Relaxed structures: P63/mmc Mg(10-10) on Pm-3n Nb3Ge(100)

5 cells of Mg(10-10) on 3 of Nb3Ge(100), with [0001] along [010]; the film is strained by −2.0% and −2.0% in the plane and +1.2% along its normal. The learned potential PET-MAD placed the film on the substrate, for up to three pairs of terminations. DFT then relaxed up to 6 Å on each side of the interface, with the rest of the substrate held and the rest of the film rigid, and the same atoms of each slab alone.

The interface (Ge15Mg50Nb45), relaxed in r2SCAN+rVV10:
110
Lattice="5.1336 0 0 0 15.4007 0 0 0 38.4" pbc="T T F"
Nb 3.904 0.002 6.779
Ge 2.569 2.573 6.763
Nb 1.235 5.131 6.776
Nb 3.904 5.136 6.779
Ge 2.569 7.707 6.763
Nb 1.235 10.265 6.776
Nb 3.904 10.27 6.779
Ge 2.569 12.84 6.763
Nb 1.235 15.398 6.776
Nb 0.003 2.568 7.757
Nb 0.003 7.701 7.757
Nb 0.003 12.835 7.757
Nb 2.567 1.281 9.194
Nb 2.567 3.854 9.195
Nb 2.567 6.415 9.194
Nb 2.567 8.987 9.195
Nb 2.567 11.548 9.194
Nb 2.567 14.121 9.195
Ge 0 5.132 9.261
Ge 0 10.265 9.261
Ge 0 15.399 9.261
Nb 5.133 2.565 10.446
Nb 5.133 7.699 10.446
Nb 5.133 12.832 10.446
Nb 1.283 0 11.75
Nb 3.85 0 11.75
Ge 2.567 2.567 11.75
Nb 1.283 5.134 11.75
Nb 3.85 5.134 11.75
Ge 2.567 7.7 11.75
Nb 1.283 10.267 11.75
Nb 3.85 10.267 11.75
Ge 2.567 12.834 11.75
Nb 0 7.685 13.016
Nb 0 12.852 13.017
Nb 0 2.569 13.057
Ge 0 10.269 14.213
Ge 0 0.04 14.328
Ge 0 5.096 14.33
Nb 2.567 6.408 14.306
Nb 2.567 8.967 14.274
Nb 2.567 11.57 14.275
Nb 2.567 14.13 14.307
Nb 2.567 1.291 14.352
Nb 2.567 3.846 14.351
Nb 0 7.604 15.639
Nb 0 12.935 15.641
Nb 0 2.566 15.712
Nb 1.266 10.269 16.67
Nb 3.867 10.269 16.668
Ge 2.566 7.719 16.772
Ge 2.567 12.823 16.772
Ge 2.567 2.571 16.87
Nb 1.244 5.179 16.923
Nb 3.889 5.182 16.922
Nb 1.245 15.362 16.921
Nb 3.888 15.361 16.92
Nb 5.131 8.252 18.139
Nb 5.132 12.294 18.142
Nb 0 2.583 18.221
Mg 2.567 1.167 19.526
Mg 2.567 3.994 19.53
Mg 2.565 7.116 19.482
Mg 2.568 10.288 19.505
Mg 2.566 13.454 19.476
Mg -0.001 5.538 19.848
Mg 0 15.029 19.841
Mg 0.001 8.651 20.925
Mg 0 11.947 20.936
Mg -0.001 2.581 21.007
Mg 2.566 5.65 22.326
Mg 2.566 14.912 22.324
Mg 2.566 2.581 22.615
Mg 2.567 8.743 22.564
Mg 2.567 11.821 22.566
Mg 0 1.019 23.567
Mg 0 4.145 23.566
Mg 0 7.164 23.568
Mg 0 10.284 23.582
Mg 0 13.403 23.579
Mg 2.566 1.043 25.405
Mg 2.566 4.123 25.405
Mg 2.566 7.203 25.405
Mg 2.566 10.283 25.405
Mg 2.566 13.363 25.405
Mg 0 2.582 26.35
Mg 0 5.662 26.35
Mg 0 8.742 26.35
Mg 0 11.822 26.35
Mg 0 14.902 26.35
Mg 2.57 2.582 28.182
Mg 2.57 5.662 28.182
Mg 2.57 8.742 28.182
Mg 2.57 11.822 28.182
Mg 2.57 14.902 28.182
Mg 0.002 1.042 29.096
Mg 0.002 4.122 29.096
Mg 0.002 7.202 29.096
Mg 0.002 10.282 29.096
Mg 0.002 13.363 29.096
Mg 2.571 1.037 30.986
Mg 2.571 4.117 30.986
Mg 2.571 7.197 30.986
Mg 2.571 10.277 30.986
Mg 2.571 13.357 30.986
Mg 0.005 2.578 31.827
Mg 0.005 5.658 31.827
Mg 0.005 8.738 31.827
Mg 0.005 11.819 31.827
Mg 0.005 14.899 31.827

The strained slab of P63/mmc Mg(10-10) alone (Mg50), relaxed in r2SCAN+rVV10:
50
Lattice="5.1336 0 0 0 15.4007 0 0 0 25.6" pbc="T T F"
Mg 2.564 1.04 6.731
Mg 2.564 4.12 6.731
Mg 2.564 7.2 6.731
Mg 2.564 10.28 6.731
Mg 2.564 13.361 6.731
Mg 5.131 2.58 7.576
Mg 5.131 5.66 7.576
Mg 5.131 8.74 7.576
Mg 5.131 11.82 7.576
Mg 5.131 14.9 7.576
Mg 2.563 2.58 9.516
Mg 2.563 5.661 9.516
Mg 2.563 8.741 9.516
Mg 2.563 11.821 9.516
Mg 2.563 14.901 9.516
Mg 5.13 1.04 10.44
Mg 5.13 4.12 10.44
Mg 5.13 7.2 10.44
Mg 5.13 10.281 10.44
Mg 5.13 13.361 10.44
Mg 2.562 1.041 12.327
Mg 2.562 4.121 12.327
Mg 2.562 7.201 12.327
Mg 2.562 10.281 12.327
Mg 2.562 13.361 12.327
Mg 5.129 2.58 13.272
Mg 5.129 5.66 13.272
Mg 5.129 8.74 13.272
Mg 5.129 11.82 13.272
Mg 5.129 14.901 13.272
Mg 2.566 2.58 15.104
Mg 2.566 5.66 15.104
Mg 2.566 8.741 15.104
Mg 2.566 11.821 15.104
Mg 2.566 14.901 15.104
Mg 5.131 1.04 16.018
Mg 5.131 4.12 16.018
Mg 5.131 7.201 16.018
Mg 5.131 10.281 16.018
Mg 5.131 13.361 16.018
Mg 2.567 1.035 17.908
Mg 2.567 4.115 17.908
Mg 2.567 7.196 17.908
Mg 2.567 10.276 17.908
Mg 2.567 13.356 17.908
Mg 0.001 2.576 18.749
Mg 0.001 5.657 18.749
Mg 0.001 8.737 18.749
Mg 0.001 11.817 18.749
Mg 0.001 14.897 18.749

The interface (Ge15Mg50Nb45), relaxed in r2SCAN+rVV10:
110
Lattice="5.1336 0 0 0 15.4007 0 0 0 38.4" pbc="T T F"
Nb 5.125 2.557 6.521
Nb 5.125 7.691 6.521
Nb 5.125 12.824 6.521
Ge 5.128 5.129 7.734
Ge 5.128 10.262 7.734
Ge 5.128 15.396 7.734
Nb 2.564 1.328 7.79
Nb 2.565 3.801 7.78
Nb 2.564 6.461 7.79
Nb 2.565 8.935 7.78
Nb 2.564 11.595 7.79
Nb 2.565 14.069 7.78
Nb 0.004 2.564 8.917
Nb 0.004 7.698 8.917
Nb 0.004 12.831 8.917
Nb 1.292 5.132 10.265
Nb 3.844 5.132 10.268
Nb 1.292 10.265 10.265
Nb 3.844 10.265 10.268
Nb 1.292 15.399 10.265
Nb 3.844 15.399 10.268
Ge 2.57 2.565 10.355
Ge 2.57 7.698 10.355
Ge 2.57 12.832 10.355
Nb 0.003 2.566 11.555
Nb 0.003 7.7 11.555
Nb 0.003 12.833 11.555
Ge 0 0 12.854
Nb 2.567 1.283 12.854
Nb 2.567 3.85 12.854
Ge 0 5.134 12.854
Nb 2.567 6.417 12.854
Nb 2.567 8.984 12.854
Ge 0 10.267 12.854
Nb 2.567 11.551 12.854
Nb 2.567 14.117 12.854
Nb 0 12.832 14.131
Nb 0 2.576 14.175
Nb 0 7.693 14.182
Nb 1.291 0.007 15.359
Nb 3.843 0.008 15.359
Ge 2.567 2.568 15.433
Nb 1.287 5.134 15.395
Nb 3.846 5.135 15.395
Ge 2.567 7.699 15.439
Nb 1.29 10.259 15.364
Nb 3.843 10.259 15.364
Ge 2.567 12.834 15.393
Nb 0 12.837 16.762
Nb 0 2.541 16.89
Nb 0 7.724 16.912
Ge 5.133 5.124 17.724
Ge 0 10.339 17.679
Ge 0 15.339 17.671
Nb 2.567 11.575 17.922
Nb 2.566 14.098 17.925
Nb 2.567 1.278 18.018
Nb 2.565 3.816 17.992
Nb 2.566 6.448 18.006
Nb 2.566 8.989 18.029
Mg 5.132 12.782 19.7
Mg 5.131 3.435 19.854
Mg 5.132 6.718 19.886
Mg 5.131 9.643 20.145
Mg 5.131 0.494 20.169
Mg 2.564 2.093 20.941
Mg 2.564 5.084 20.866
Mg 2.564 8.068 20.936
Mg 2.564 11.199 20.92
Mg 2.564 14.325 20.93
Mg 5.131 5.073 22.691
Mg 5.131 11.26 22.749
Mg 5.131 2.016 22.792
Mg 5.131 8.136 22.793
Mg 5.131 14.287 22.759
Mg 2.564 0.465 23.727
Mg 2.564 3.554 23.744
Mg 2.564 6.598 23.743
Mg 2.564 9.683 23.729
Mg 2.564 12.771 23.744
Mg 5.131 0.455 25.59
Mg 5.131 3.535 25.59
Mg 5.131 6.615 25.59
Mg 5.131 9.695 25.59
Mg 5.131 12.775 25.59
Mg 2.564 1.994 26.535
Mg 2.564 5.074 26.535
Mg 2.564 8.154 26.535
Mg 2.564 11.234 26.535
Mg 2.564 14.314 26.535
Mg 0.001 1.994 28.367
Mg 0.001 5.074 28.367
Mg 0.001 8.154 28.367
Mg 0.001 11.234 28.367
Mg 0.001 14.315 28.367
Mg 2.566 0.454 29.281
Mg 2.566 3.534 29.281
Mg 2.566 6.614 29.281
Mg 2.566 9.694 29.281
Mg 2.566 12.775 29.281
Mg 0.002 0.449 31.171
Mg 0.002 3.529 31.171
Mg 0.002 6.609 31.171
Mg 0.002 9.689 31.171
Mg 0.002 12.77 31.171
Mg 2.569 1.99 32.012
Mg 2.569 5.07 32.012
Mg 2.569 8.15 32.012
Mg 2.569 11.231 32.012
Mg 2.569 14.311 32.012
